Relaxed structures: P3121 Te(10-10) on I-42d CuGaS2(110)

3 cells of Te(10-10) on 2 of CuGaS2(110), with [1-21-3] along [1-10]; the film is strained by +2.5% and −4.0% in the plane and −0.1% along its normal. The learned potential PET-MAD placed the film on the substrate, for up to three pairs of terminations. DFT then relaxed up to 6 Å on each side of the interface, with the rest of the substrate held and the rest of the film rigid, and the same atoms of each slab alone.

The interface (Cu24Ga24S48Te54), relaxed in r2SCAN+rVV10:
150
Lattice="4.3727 6.0972 0 -8.5019 6.0972 0 0 0 60.48" pbc="T T F"
S -3.189 2.337 7.723
S -5.254 8.434 7.723
S -7.486 5.406 8.047
S -1.048 5.406 8.047
Cu -1.369 3.237 8.576
Ga -5.573 6.471 8.568
Ga 0.864 6.471 8.568
Cu -3.434 9.334 8.576
Cu -6.149 8.968 9.744
Cu 0.289 8.968 9.744
S -4.242 5.25 9.922
S 2.195 5.25 9.922
Ga -2.126 6.092 9.92
Ga 4.312 6.092 9.92
S 0.088 2.283 9.955
S -1.976 8.38 9.955
S -3.174 2.287 11.788
Ga -1.013 3.061 11.799
S -7.455 5.346 11.806
S -1.018 5.346 11.806
Cu -5.294 6.093 11.784
Cu 1.143 6.093 11.784
S -5.239 8.384 11.788
Ga -3.078 9.158 11.799
Cu 0 0 13.675
S 0.029 2.285 13.676
Ga -4.251 3.049 13.675
Ga 2.186 3.049 13.675
S -4.22 5.337 13.673
S 2.218 5.337 13.673
Cu -2.065 6.097 13.675
S -2.035 8.382 13.676
S -1.003 5.334 15.549
S -3.067 11.431 15.549
S -3.187 2.288 15.552
Cu -1.032 3.049 15.55
Ga -5.283 6.097 15.55
Ga 1.154 6.097 15.55
S -5.252 8.385 15.552
Cu -3.097 9.146 15.55
Ga 0 0 17.426
S 0.031 2.288 17.425
Cu -4.251 3.049 17.426
Cu 2.186 3.049 17.426
S -4.221 5.334 17.428
S 2.216 5.334 17.428
Ga -2.065 6.097 17.426
S -2.033 8.385 17.425
Ga -1.032 3.049 19.302
S -7.438 5.337 19.304
S -1.001 5.337 19.304
Cu -5.283 6.097 19.302
Cu 1.154 6.097 19.302
S -5.254 8.382 19.3
S 1.183 8.382 19.3
Ga -3.097 9.146 19.302
Cu 0 0 21.178
S 0.029 2.285 21.18
Ga -4.251 3.049 21.178
Ga 2.186 3.049 21.178
S -4.22 5.337 21.176
S 2.218 5.337 21.176
Cu -2.065 6.097 21.178
S -2.035 8.382 21.18
S -3.187 2.288 23.055
Cu -1.032 3.049 23.054
S -1.003 5.334 23.052
Ga -5.283 6.097 23.054
Ga 1.154 6.097 23.054
S -5.252 8.385 23.055
Cu -3.097 9.146 23.054
S -3.067 11.431 23.052
Ga 0.006 0.015 24.92
S 0.002 2.302 24.929
Cu 2.167 3.037 24.944
S -4.199 5.309 24.919
S 2.224 5.329 24.933
Ga -2.05 6.101 24.944
S -2.039 8.383 24.92
Cu 0.121 9.123 24.951
Ga -1.16 3.027 26.792
S -7.365 5.338 26.756
S -0.998 5.325 26.824
S -5.21 8.296 26.757
S 1.105 8.293 26.836
Ga -3.066 9.144 26.828
Cu -5.17 5.987 26.879
Cu 1.222 5.971 26.93
Ga 1.918 3.344 28.098
Cu 4.118 6.275 28.202
S -0.031 2.35 28.651
Ga -4.29 3.083 28.731
S -4.142 5.326 28.749
Cu -2.073 6.196 28.705
S -2.119 8.48 28.747
S 2.253 5.35 28.864
Te -0.465 5.808 30.729
Te -5.946 5.112 31.133
Te 0.848 8.21 31.087
Te 1.672 2.886 31.623
Te -4.342 7.115 32.245
Te 3.034 5.338 32.568
Te -1.993 5.709 33.066
Te -3.069 10.231 33.342
Te -0.181 2.076 33.387
Te 0.963 4.682 35.185
Te -6.126 6.672 35.223
Te -0.419 8.747 35.199
Te -3.39 4.964 36.193
Te 2.359 6.996 36.193
Te -4.766 9.029 36.193
Te -0.916 4.007 37.215
Te -8.041 6.039 37.215
Te -2.292 8.072 37.215
Te 1.683 2.658 39.052
Te -5.442 4.69 39.052
Te 0.307 6.723 39.052
Te -2.702 2.931 40.058
Te 3.047 4.964 40.058
Te -4.078 6.996 40.058
Te -0.228 1.974 41.08
Te -1.604 6.039 41.08
Te -2.981 10.104 41.08
Te 0.995 4.69 42.917
Te -6.13 6.723 42.917
Te -0.381 8.755 42.917
Te -3.39 4.964 43.922
Te 2.359 6.996 43.922
Te -4.766 9.029 43.922
Te -0.916 4.007 44.945
Te -8.041 6.039 44.945
Te -2.292 8.072 44.945
Te 1.683 2.658 46.782
Te -5.442 4.69 46.782
Te 0.307 6.723 46.782
Te -2.702 2.931 47.787
Te 3.047 4.964 47.787
Te -4.078 6.996 47.787
Te -0.193 1.978 48.797
Te -1.57 6.043 48.797
Te -2.946 10.108 48.797
Te 1.166 4.7 50.722
Te -5.959 6.732 50.722
Te -0.21 8.765 50.722
Te -3.211 4.96 51.81
Te 2.538 6.992 51.81
Te -4.587 9.025 51.81
Te -0.723 4.023 52.714
Te -7.849 6.056 52.714
Te -2.099 8.088 52.714

The strained slab of P3121 Te(10-10) alone (Te54), relaxed in r2SCAN+rVV10:
54
Lattice="4.3727 6.0972 0 -8.5019 6.0972 0 0 0 34.56" pbc="T T F"
Te 1.559 2.77 6.675
Te -5.566 4.802 6.675
Te 0.182 6.834 6.676
Te -2.813 3.053 7.616
Te 2.936 5.087 7.616
Te -4.189 7.119 7.616
Te -0.292 1.984 8.608
Te -1.669 6.048 8.609
Te -3.045 10.114 8.607
Te 1.024 4.669 10.489
Te -6.101 6.701 10.489
Te -0.352 8.734 10.489
Te -3.319 4.949 11.478
Te 2.43 6.982 11.478
Te -4.696 9.014 11.478
Te -0.845 3.992 12.5
Te -7.971 6.024 12.5
Te -2.222 8.057 12.5
Te 1.754 2.643 14.337
Te -5.371 4.676 14.337
Te 0.378 6.708 14.337
Te -2.631 2.917 15.343
Te 3.118 4.949 15.343
Te -4.007 6.982 15.343
Te -0.157 1.96 16.365
Te -1.533 6.024 16.365
Te -2.91 10.089 16.365
Te 1.066 4.676 18.202
Te -6.06 6.708 18.202
Te -0.311 8.74 18.202
Te -3.319 4.949 19.207
Te 2.43 6.982 19.207
Te -4.696 9.014 19.207
Te -0.845 3.992 20.23
Te -7.971 6.024 20.23
Te -2.222 8.057 20.23
Te 1.754 2.643 22.067
Te -5.371 4.676 22.067
Te 0.378 6.708 22.067
Te -2.631 2.917 23.072
Te 3.118 4.949 23.072
Te -4.007 6.982 23.072
Te -0.122 1.964 24.082
Te -1.499 6.028 24.082
Te -2.875 10.093 24.082
Te 1.237 4.685 26.007
Te -5.888 6.718 26.007
Te -0.139 8.75 26.007
Te -3.14 4.946 27.095
Te 2.609 6.978 27.095
Te -4.517 9.01 27.095
Te -0.652 4.009 27.999
Te -7.778 6.041 27.999
Te -2.029 8.073 27.999
